Relaxed structures from a DFT study of AsH3 adsorbed on hydroxylated wurtzite ZnO(10-10), with 3.0 terminal OH, 3.0 bridging OH and 3.0 H2O per nm²

They can include metastable forms and reference structures, such as a clean host or a free molecule. Learned potentials proposed many of the starting structures, and made any amorphous part.

A slab (AsH35O80Zn64), relaxed in r2SCAN+rVV10 with the first 88 atoms held:
180
Lattice="12.9027 0 0 0 10.3924 0 0 0 31" pbc="T T F"
H 1.854 4.167 5.003
H 8.318 4.17 5.008
H 1.847 9.373 5
H 8.319 9.37 5.009
H 6.069 4.037 5.57
H 12.515 4.037 5.569
H 6.075 9.238 5.571
H 12.517 9.236 5.568
O 1.286 4.003 5.761
O 5.088 4.026 5.765
O 7.744 4.007 5.762
O 11.533 4.026 5.764
O 1.282 9.206 5.76
O 5.092 9.226 5.764
O 7.747 9.205 5.763
O 11.533 9.224 5.76
H 4.942 3.122 6.176
H 11.389 3.121 6.174
H 4.946 8.321 6.171
H 11.388 8.32 6.169
H 1.544 2.453 6.562
H 7.999 2.456 6.565
H 1.546 7.647 6.561
H 8.002 7.651 6.565
O 4.84 1.925 7.349
O 11.291 1.925 7.347
Zn 1.596 5.087 7.326
Zn 8.048 5.091 7.327
O 4.841 7.121 7.347
O 11.292 7.121 7.347
Zn 1.595 10.286 7.326
Zn 8.048 10.287 7.33
Zn 4.858 0.016 7.388
Zn 11.307 0.016 7.384
O 1.598 1.899 7.387
O 8.049 1.902 7.389
Zn 4.857 5.213 7.388
Zn 11.308 5.212 7.388
O 1.599 7.095 7.386
O 8.051 7.097 7.39
Zn 3.285 2.573 8.286
Zn 6.37 2.577 8.334
Zn 9.738 2.574 8.288
Zn 12.822 2.575 8.333
O 3.223 4.545 8.29
O 9.675 4.546 8.292
Zn 3.287 7.769 8.285
Zn 6.372 7.772 8.333
Zn 9.739 7.77 8.288
Zn 12.823 7.772 8.332
O 3.223 9.742 8.289
O 9.676 9.742 8.292
O 0.008 4.541 8.365
O 6.46 4.542 8.366
O 0.007 9.737 8.365
O 6.46 9.737 8.367
O 3.217 1.942 10.145
O 9.669 1.943 10.146
O 3.217 7.139 10.144
O 9.669 7.139 10.147
O 0 1.941 10.18
O 6.451 1.942 10.181
Zn 0.002 5.164 10.217
Zn 3.221 5.161 10.169
Zn 6.453 5.164 10.218
Zn 9.673 5.161 10.171
O 0 7.138 10.18
O 6.451 7.138 10.181
Zn 0.001 10.359 10.217
Zn 3.221 10.357 10.169
Zn 6.452 10.36 10.218
Zn 9.673 10.357 10.171
Zn 1.617 2.58 11.08
Zn 4.825 2.575 11.082
Zn 8.068 2.58 11.08
Zn 11.278 2.576 11.082
O 1.624 4.546 11.136
O 4.824 4.545 11.131
O 8.075 4.546 11.136
O 11.277 4.545 11.132
Zn 1.617 7.777 11.079
Zn 4.826 7.771 11.081
Zn 8.068 7.777 11.08
Zn 11.279 7.772 11.082
O 1.623 9.742 11.136
O 4.824 9.74 11.131
O 8.075 9.743 11.136
O 11.276 9.74 11.132
O 1.598 1.963 12.952
O 4.845 1.96 12.958
O 8.048 1.963 12.953
O 11.292 1.96 12.957
Zn 1.605 5.192 12.986
Zn 4.842 5.183 12.983
Zn 8.059 5.189 12.989
Zn 11.291 5.184 12.984
O 1.597 7.16 12.951
O 4.843 7.156 12.956
O 8.049 7.159 12.952
O 11.294 7.156 12.957
Zn 1.607 10.387 12.988
Zn 4.843 10.38 12.983
Zn 8.059 10.386 12.99
Zn 11.291 10.38 12.984
Zn 3.218 2.583 13.876
Zn 6.45 2.579 13.922
Zn 9.666 2.583 13.88
Zn 12.899 2.581 13.913
O 0.001 4.559 13.928
O 3.219 4.555 13.895
O 6.453 4.556 13.927
O 9.673 4.555 13.902
Zn 3.217 7.782 13.872
Zn 6.45 7.776 13.916
Zn 9.668 7.78 13.876
Zn 12.9 7.777 13.916
O 0.002 9.754 13.926
O 3.222 9.754 13.901
O 6.453 9.755 13.93
O 9.672 9.753 13.904
O 3.213 1.961 15.725
O 9.658 1.961 15.728
Zn 3.289 5.195 15.735
Zn 9.753 5.191 15.748
O 3.209 7.159 15.721
O 9.662 7.155 15.723
Zn 3.3 10.389 15.746
O 6.447 1.966 15.802
O 12.898 1.965 15.79
Zn 6.385 5.184 15.787
Zn 12.831 5.189 15.786
O 6.447 7.157 15.792
O 12.898 7.161 15.793
Zn 6.386 10.385 15.79
Zn 9.749 10.389 15.75
Zn 12.834 10.384 15.783
Zn 4.816 2.634 16.707
Zn 11.265 2.632 16.698
O 1.617 4.516 16.69
O 4.82 4.546 16.719
O 8.075 4.513 16.682
O 11.284 4.541 16.735
Zn 4.816 7.83 16.693
Zn 11.265 7.829 16.699
O 1.619 9.712 16.691
O 4.831 9.739 16.734
O 8.07 9.706 16.69
O 11.285 9.737 16.73
Zn 1.619 2.51 16.755
Zn 8.07 2.51 16.782
Zn 1.621 7.705 16.759
Zn 8.073 7.7 16.76
H 1.67 5.072 17.513
H 8.114 5.05 17.515
H 1.667 10.266 17.514
H 8.127 10.261 17.514
H 4.718 0.528 17.902
H 11.201 0.541 17.907
H 4.718 5.732 17.867
H 11.18 5.74 17.912
O 1.923 1.431 18.325
O 4.565 1.43 18.32
O 8.407 1.393 18.32
O 11.053 1.444 18.321
O 1.935 6.622 18.324
O 4.589 6.629 18.308
O 8.382 6.626 18.329
O 11.034 6.643 18.322
H 3.579 1.442 18.506
H 10.069 1.448 18.511
H 3.608 6.649 18.509
H 10.052 6.656 18.516
H 1.347 1.591 19.076
H 7.848 1.579 19.079
H 1.363 6.783 19.079
H 7.811 6.794 19.084
As 6.12 3.839 19.845
H 4.617 3.969 19.923
H 6.345 5.016 20.776
H 6.16 2.848 20.994

A slab (AsH35O80Zn64), relaxed in r2SCAN+rVV10 with the first 88 atoms held:
180
Lattice="12.9027 0 0 0 10.3924 0 0 0 31" pbc="T T F"
H 1.854 4.167 5.003
H 8.318 4.17 5.008
H 1.847 9.373 5
H 8.319 9.37 5.009
H 6.069 4.037 5.57
H 12.515 4.037 5.569
H 6.075 9.238 5.571
H 12.517 9.236 5.568
O 1.286 4.003 5.761
O 5.088 4.026 5.765
O 7.744 4.007 5.762
O 11.533 4.026 5.764
O 1.282 9.206 5.76
O 5.092 9.226 5.764
O 7.747 9.205 5.763
O 11.533 9.224 5.76
H 4.942 3.122 6.176
H 11.389 3.121 6.174
H 4.946 8.321 6.171
H 11.388 8.32 6.169
H 1.544 2.453 6.562
H 7.999 2.456 6.565
H 1.546 7.647 6.561
H 8.002 7.651 6.565
O 4.84 1.925 7.349
O 11.291 1.925 7.347
Zn 1.596 5.087 7.326
Zn 8.048 5.091 7.327
O 4.841 7.121 7.347
O 11.292 7.121 7.347
Zn 1.595 10.286 7.326
Zn 8.048 10.287 7.33
Zn 4.858 0.016 7.388
Zn 11.307 0.016 7.384
O 1.598 1.899 7.387
O 8.049 1.902 7.389
Zn 4.857 5.213 7.388
Zn 11.308 5.212 7.388
O 1.599 7.095 7.386
O 8.051 7.097 7.39
Zn 3.285 2.573 8.286
Zn 6.37 2.577 8.334
Zn 9.738 2.574 8.288
Zn 12.822 2.575 8.333
O 3.223 4.545 8.29
O 9.675 4.546 8.292
Zn 3.287 7.769 8.285
Zn 6.372 7.772 8.333
Zn 9.739 7.77 8.288
Zn 12.823 7.772 8.332
O 3.223 9.742 8.289
O 9.676 9.742 8.292
O 0.008 4.541 8.365
O 6.46 4.542 8.366
O 0.007 9.737 8.365
O 6.46 9.737 8.367
O 3.217 1.942 10.145
O 9.669 1.943 10.146
O 3.217 7.139 10.144
O 9.669 7.139 10.147
O 0 1.941 10.18
O 6.451 1.942 10.181
Zn 0.002 5.164 10.217
Zn 3.221 5.161 10.169
Zn 6.453 5.164 10.218
Zn 9.673 5.161 10.171
O 0 7.138 10.18
O 6.451 7.138 10.181
Zn 0.001 10.359 10.217
Zn 3.221 10.357 10.169
Zn 6.452 10.36 10.218
Zn 9.673 10.357 10.171
Zn 1.617 2.58 11.08
Zn 4.825 2.575 11.082
Zn 8.068 2.58 11.08
Zn 11.278 2.576 11.082
O 1.624 4.546 11.136
O 4.824 4.545 11.131
O 8.075 4.546 11.136
O 11.277 4.545 11.132
Zn 1.617 7.777 11.079
Zn 4.826 7.771 11.081
Zn 8.068 7.777 11.08
Zn 11.279 7.772 11.082
O 1.623 9.742 11.136
O 4.824 9.74 11.131
O 8.075 9.743 11.136
O 11.276 9.74 11.132
O 1.598 1.963 12.952
O 4.845 1.96 12.958
O 8.048 1.963 12.954
O 11.292 1.96 12.957
Zn 1.605 5.192 12.986
Zn 4.843 5.183 12.983
Zn 8.059 5.189 12.989
Zn 11.291 5.184 12.984
O 1.597 7.16 12.951
O 4.843 7.156 12.956
O 8.049 7.159 12.952
O 11.294 7.156 12.957
Zn 1.607 10.387 12.988
Zn 4.843 10.38 12.983
Zn 8.059 10.386 12.99
Zn 11.291 10.38 12.984
Zn 3.219 2.582 13.876
Zn 6.45 2.578 13.923
Zn 9.666 2.582 13.881
Zn 12.899 2.581 13.913
O 0.001 4.559 13.928
O 3.219 4.555 13.894
O 6.453 4.556 13.928
O 9.673 4.555 13.902
Zn 3.217 7.782 13.872
Zn 6.45 7.776 13.916
Zn 9.668 7.78 13.876
Zn 12.9 7.777 13.916
O 0.002 9.754 13.926
O 3.222 9.754 13.902
O 6.453 9.755 13.93
O 9.672 9.753 13.904
O 3.213 1.961 15.725
O 9.658 1.96 15.728
Zn 3.289 5.195 15.735
Zn 9.753 5.191 15.748
O 3.209 7.16 15.721
O 9.662 7.155 15.723
Zn 3.3 10.389 15.746
O 6.447 1.966 15.803
O 12.898 1.964 15.79
Zn 6.385 5.184 15.788
Zn 12.831 5.189 15.786
O 6.447 7.157 15.792
O 12.898 7.161 15.794
Zn 6.386 10.385 15.79
Zn 9.75 10.389 15.751
Zn 12.834 10.384 15.783
Zn 4.816 2.634 16.707
Zn 11.265 2.632 16.698
O 1.617 4.516 16.69
O 4.819 4.545 16.718
O 8.076 4.512 16.682
O 11.284 4.541 16.735
Zn 4.816 7.83 16.694
Zn 11.265 7.829 16.7
O 1.619 9.712 16.691
O 4.832 9.739 16.735
O 8.07 9.705 16.69
O 11.286 9.737 16.731
Zn 1.62 2.51 16.755
Zn 8.071 2.509 16.783
Zn 1.621 7.705 16.76
Zn 8.073 7.7 16.761
H 8.114 5.05 17.516
H 1.67 5.071 17.513
H 1.667 10.266 17.515
H 8.128 10.261 17.515
H 4.719 0.53 17.904
H 11.202 0.54 17.907
H 4.717 5.73 17.865
H 11.18 5.739 17.912
O 1.924 1.431 18.325
O 4.566 1.432 18.322
O 8.409 1.393 18.32
O 11.056 1.443 18.321
O 1.936 6.622 18.325
O 4.59 6.626 18.307
O 8.38 6.625 18.33
O 11.034 6.643 18.322
H 3.58 1.444 18.508
H 10.072 1.447 18.512
H 3.609 6.647 18.51
H 10.052 6.655 18.517
H 1.347 1.592 19.076
H 7.85 1.575 19.081
H 1.363 6.783 19.079
H 7.81 6.794 19.084
As 6.143 3.844 19.835
H 4.641 3.972 19.943
H 6.386 5.011 20.774
H 6.204 2.843 20.976

A slab (AsH35O80Zn64), relaxed in r2SCAN+rVV10 with the first 88 atoms held:
180
Lattice="12.9027 0 0 0 10.3924 0 0 0 31" pbc="T T F"
H 1.854 4.167 5.003
H 8.318 4.17 5.008
H 1.847 9.373 5
H 8.319 9.37 5.009
H 6.069 4.037 5.57
H 12.515 4.037 5.569
H 6.075 9.238 5.571
H 12.517 9.236 5.568
O 1.286 4.003 5.761
O 5.088 4.026 5.765
O 7.744 4.007 5.762
O 11.533 4.026 5.764
O 1.282 9.206 5.76
O 5.092 9.226 5.764
O 7.747 9.205 5.763
O 11.533 9.224 5.76
H 4.942 3.122 6.176
H 11.389 3.121 6.174
H 4.946 8.321 6.171
H 11.388 8.32 6.169
H 1.544 2.453 6.562
H 7.999 2.456 6.565
H 1.546 7.647 6.561
H 8.002 7.651 6.565
O 4.84 1.925 7.349
O 11.291 1.925 7.347
Zn 1.596 5.087 7.326
Zn 8.048 5.091 7.327
O 4.841 7.121 7.347
O 11.292 7.121 7.347
Zn 1.595 10.286 7.326
Zn 8.048 10.287 7.33
Zn 4.858 0.016 7.388
Zn 11.307 0.016 7.384
O 1.598 1.899 7.387
O 8.049 1.902 7.389
Zn 4.857 5.213 7.388
Zn 11.308 5.212 7.388
O 1.599 7.095 7.386
O 8.051 7.097 7.39
Zn 3.285 2.573 8.286
Zn 6.37 2.577 8.334
Zn 9.738 2.574 8.288
Zn 12.822 2.575 8.333
O 3.223 4.545 8.29
O 9.675 4.546 8.292
Zn 3.287 7.769 8.285
Zn 6.372 7.772 8.333
Zn 9.739 7.77 8.288
Zn 12.823 7.772 8.332
O 3.223 9.742 8.289
O 9.676 9.742 8.292
O 0.008 4.541 8.365
O 6.46 4.542 8.366
O 0.007 9.737 8.365
O 6.46 9.737 8.367
O 3.217 1.942 10.145
O 9.669 1.943 10.146
O 3.217 7.139 10.144
O 9.669 7.139 10.147
O 0 1.941 10.18
O 6.451 1.942 10.181
Zn 0.002 5.164 10.217
Zn 3.221 5.161 10.169
Zn 6.453 5.164 10.218
Zn 9.673 5.161 10.171
O 0 7.138 10.18
O 6.451 7.138 10.181
Zn 0.001 10.359 10.217
Zn 3.221 10.357 10.169
Zn 6.452 10.36 10.218
Zn 9.673 10.357 10.171
Zn 1.617 2.58 11.08
Zn 4.825 2.575 11.082
Zn 8.068 2.58 11.08
Zn 11.278 2.576 11.082
O 1.624 4.546 11.136
O 4.824 4.545 11.131
O 8.075 4.546 11.136
O 11.277 4.545 11.132
Zn 1.617 7.777 11.079
Zn 4.826 7.771 11.081
Zn 8.068 7.777 11.08
Zn 11.279 7.772 11.082
O 1.623 9.742 11.136
O 4.824 9.74 11.131
O 8.075 9.743 11.136
O 11.276 9.74 11.132
O 1.598 1.962 12.952
O 4.842 1.959 12.956
O 8.049 1.964 12.952
O 11.295 1.96 12.957
Zn 1.608 5.19 12.989
Zn 4.84 5.184 12.984
Zn 8.059 5.191 12.988
Zn 11.295 5.185 12.984
O 1.597 7.159 12.952
O 4.84 7.156 12.956
O 8.05 7.16 12.952
O 11.297 7.157 12.958
Zn 1.608 10.385 12.99
Zn 4.839 10.379 12.983
Zn 8.056 10.388 12.987
Zn 11.294 10.379 12.984
Zn -0.001 2.58 13.917
Zn 3.217 2.584 13.876
Zn 6.448 2.58 13.915
Zn 9.669 2.586 13.872
O 0.002 4.558 13.931
O 3.221 4.556 13.903
O 6.454 4.558 13.925
O 9.674 4.558 13.902
Zn 0 7.774 13.922
Zn 3.215 7.778 13.88
Zn 6.448 7.777 13.913
Zn 9.67 7.779 13.875
O 0.002 9.752 13.928
O 3.222 9.751 13.902
O 6.452 9.755 13.927
O 9.67 9.751 13.894
Zn 9.74 -0.001 15.735
O 3.212 1.958 15.723
O 9.661 1.964 15.721
Zn 9.753 5.193 15.747
O 3.206 7.157 15.728
O 9.665 7.158 15.725
Zn 3.302 10.387 15.748
O 6.447 1.965 15.793
O 12.899 1.961 15.793
Zn 3.299 5.193 15.75
Zn 6.383 5.188 15.783
Zn 12.838 5.188 15.79
O 6.447 7.161 15.789
O 12.899 7.162 15.803
Zn 6.38 10.385 15.786
Zn 12.836 10.38 15.788
Zn 4.814 2.633 16.7
Zn 11.268 2.634 16.694
O 1.619 4.508 16.689
O 4.835 4.541 16.73
O 8.071 4.516 16.691
O 11.283 4.543 16.736
Zn 4.814 7.828 16.698
Zn 11.269 7.831 16.705
O 1.624 9.708 16.683
O 4.833 9.737 16.735
O 8.068 9.713 16.689
O 11.271 9.742 16.719
Zn 1.622 2.503 16.761
Zn 8.072 2.509 16.759
Zn 1.619 7.705 16.783
Zn 8.071 7.706 16.754
H 1.677 5.064 17.514
H 8.119 5.07 17.514
H 1.663 10.245 17.516
H 8.121 10.268 17.512
H 4.731 0.544 17.913
H 11.169 0.534 17.866
H 4.75 5.737 17.907
H 11.171 5.729 17.906
O 1.933 1.43 18.33
O 4.585 1.447 18.323
O 8.386 1.426 18.324
O 11.04 1.43 18.307
O 1.956 6.589 18.32
O 4.604 6.639 18.321
O 8.376 6.629 18.324
O 11.017 6.631 18.322
H 3.602 1.46 18.516
H 10.059 1.451 18.509
H 3.62 6.642 18.512
H 10.03 6.642 18.506
H 1.363 1.598 19.085
H 7.813 1.587 19.078
H 1.396 6.768 19.081
H 7.8 6.79 19.076
As 12.586 9.054 19.849
H 11.082 9.169 19.947
H 12.811 10.227 20.785
H 12.648 8.059 20.994

A slab (AsH35O80Zn64), relaxed in r2SCAN+rVV10 with the first 88 atoms held:
180
Lattice="12.9027 0 0 0 10.3924 0 0 0 31" pbc="T T F"
H 1.854 4.167 5.003
H 8.318 4.17 5.008
H 1.847 9.373 5
H 8.319 9.37 5.009
H 6.069 4.037 5.57
H 12.515 4.037 5.569
H 6.075 9.238 5.571
H 12.517 9.236 5.568
O 1.286 4.003 5.761
O 5.088 4.026 5.765
O 7.744 4.007 5.762
O 11.533 4.026 5.764
O 1.282 9.206 5.76
O 5.092 9.226 5.764
O 7.747 9.205 5.763
O 11.533 9.224 5.76
H 4.942 3.122 6.176
H 11.389 3.121 6.174
H 4.946 8.321 6.171
H 11.388 8.32 6.169
H 1.544 2.453 6.562
H 7.999 2.456 6.565
H 1.546 7.647 6.561
H 8.002 7.651 6.565
O 4.84 1.925 7.349
O 11.291 1.925 7.347
Zn 1.596 5.087 7.326
Zn 8.048 5.091 7.327
O 4.841 7.121 7.347
O 11.292 7.121 7.347
Zn 1.595 10.286 7.326
Zn 8.048 10.287 7.33
Zn 4.858 0.016 7.388
Zn 11.307 0.016 7.384
O 1.598 1.899 7.387
O 8.049 1.902 7.389
Zn 4.857 5.213 7.388
Zn 11.308 5.212 7.388
O 1.599 7.095 7.386
O 8.051 7.097 7.39
Zn 3.285 2.573 8.286
Zn 6.37 2.577 8.334
Zn 9.738 2.574 8.288
Zn 12.822 2.575 8.333
O 3.223 4.545 8.29
O 9.675 4.546 8.292
Zn 3.287 7.769 8.285
Zn 6.372 7.772 8.333
Zn 9.739 7.77 8.288
Zn 12.823 7.772 8.332
O 3.223 9.742 8.289
O 9.676 9.742 8.292
O 0.008 4.541 8.365
O 6.46 4.542 8.366
O 0.007 9.737 8.365
O 6.46 9.737 8.367
O 3.217 1.942 10.145
O 9.669 1.943 10.146
O 3.217 7.139 10.144
O 9.669 7.139 10.147
O 0 1.941 10.18
O 6.451 1.942 10.181
Zn 0.002 5.164 10.217
Zn 3.221 5.161 10.169
Zn 6.453 5.164 10.218
Zn 9.673 5.161 10.171
O 0 7.138 10.18
O 6.451 7.138 10.181
Zn 0.001 10.359 10.217
Zn 3.221 10.357 10.169
Zn 6.452 10.36 10.218
Zn 9.673 10.357 10.171
Zn 1.617 2.58 11.08
Zn 4.825 2.575 11.082
Zn 8.068 2.58 11.08
Zn 11.278 2.576 11.082
O 1.624 4.546 11.136
O 4.824 4.545 11.131
O 8.075 4.546 11.136
O 11.277 4.545 11.132
Zn 1.617 7.777 11.079
Zn 4.826 7.771 11.081
Zn 8.068 7.777 11.08
Zn 11.279 7.772 11.082
O 1.623 9.742 11.136
O 4.824 9.74 11.131
O 8.075 9.743 11.136
O 11.276 9.74 11.132
O 1.597 1.963 12.953
O 4.84 1.96 12.957
O 8.049 1.964 12.952
O 11.295 1.96 12.957
Zn 1.608 5.189 12.99
Zn 4.839 5.183 12.984
Zn 8.06 5.191 12.988
Zn 11.295 5.185 12.985
O 1.597 7.158 12.952
O 4.842 7.155 12.955
O 8.05 7.159 12.951
O 11.297 7.157 12.958
Zn 1.607 10.386 12.989
Zn 4.84 10.38 12.983
Zn 8.058 10.387 12.988
Zn 11.294 10.38 12.985
Zn 3.215 2.583 13.878
Zn 6.447 2.58 13.914
Zn 9.669 2.585 13.873
Zn 12.9 2.582 13.918
O 0.003 4.559 13.932
O 3.221 4.555 13.905
O 6.454 4.558 13.924
O 9.674 4.558 13.902
Zn 0.001 7.775 13.921
Zn 3.217 7.778 13.875
Zn 6.448 7.777 13.912
Zn 9.67 7.781 13.873
O 0.002 9.754 13.929
O 3.221 9.751 13.901
O 6.452 9.754 13.926
O 9.672 9.753 13.901
Zn 9.747 0.001 15.744
O 3.207 1.956 15.725
O 9.659 1.965 15.722
Zn 9.752 5.192 15.747
O 3.213 7.155 15.722
O 9.661 7.157 15.721
Zn 3.299 10.383 15.747
O 6.444 1.963 15.791
O 12.895 1.965 15.795
Zn 3.3 5.19 15.752
Zn 6.383 5.188 15.782
Zn 12.839 5.189 15.793
O 0 7.163 15.802
O 6.448 7.16 15.788
Zn 6.381 10.384 15.784
Zn 12.836 10.384 15.788
Zn 4.812 2.629 16.699
Zn 11.264 2.639 16.697
O 1.62 4.51 16.697
O 4.836 4.537 16.729
O 8.071 4.517 16.69
O 11.283 4.548 16.737
Zn 4.817 7.827 16.699
Zn 11.264 7.831 16.693
O 1.62 9.707 16.691
O 4.832 9.736 16.732
O 8.069 9.713 16.69
O 11.278 9.741 16.726
Zn 1.619 2.505 16.765
Zn 8.069 2.51 16.757
Zn 1.629 7.7 16.773
Zn 8.071 7.707 16.755
H 1.679 5.064 17.522
H 8.119 5.071 17.513
H 1.67 10.267 17.512
H 8.118 10.267 17.514
H 4.728 0.538 17.908
H 11.171 0.559 17.92
H 4.755 5.739 17.91
H 11.176 5.744 17.917
O 1.917 1.41 18.326
O 4.582 1.441 18.321
O 8.374 1.43 18.324
O 11.022 1.462 18.325
O 1.971 6.601 18.318
O 4.606 6.641 18.319
O 8.377 6.627 18.323
O 11.018 6.649 18.321
H 3.602 1.451 18.519
H 10.039 1.472 18.515
H 3.617 6.645 18.501
H 10.031 6.657 18.506
H 12.498 9.283 18.874
H 1.334 1.565 19.074
H 7.799 1.592 19.077
H 1.451 6.809 19.103
H 7.799 6.787 19.074
As 12.805 8.69 20.237
H 11.351 8.755 20.648
H 0.206 10.056 20.826
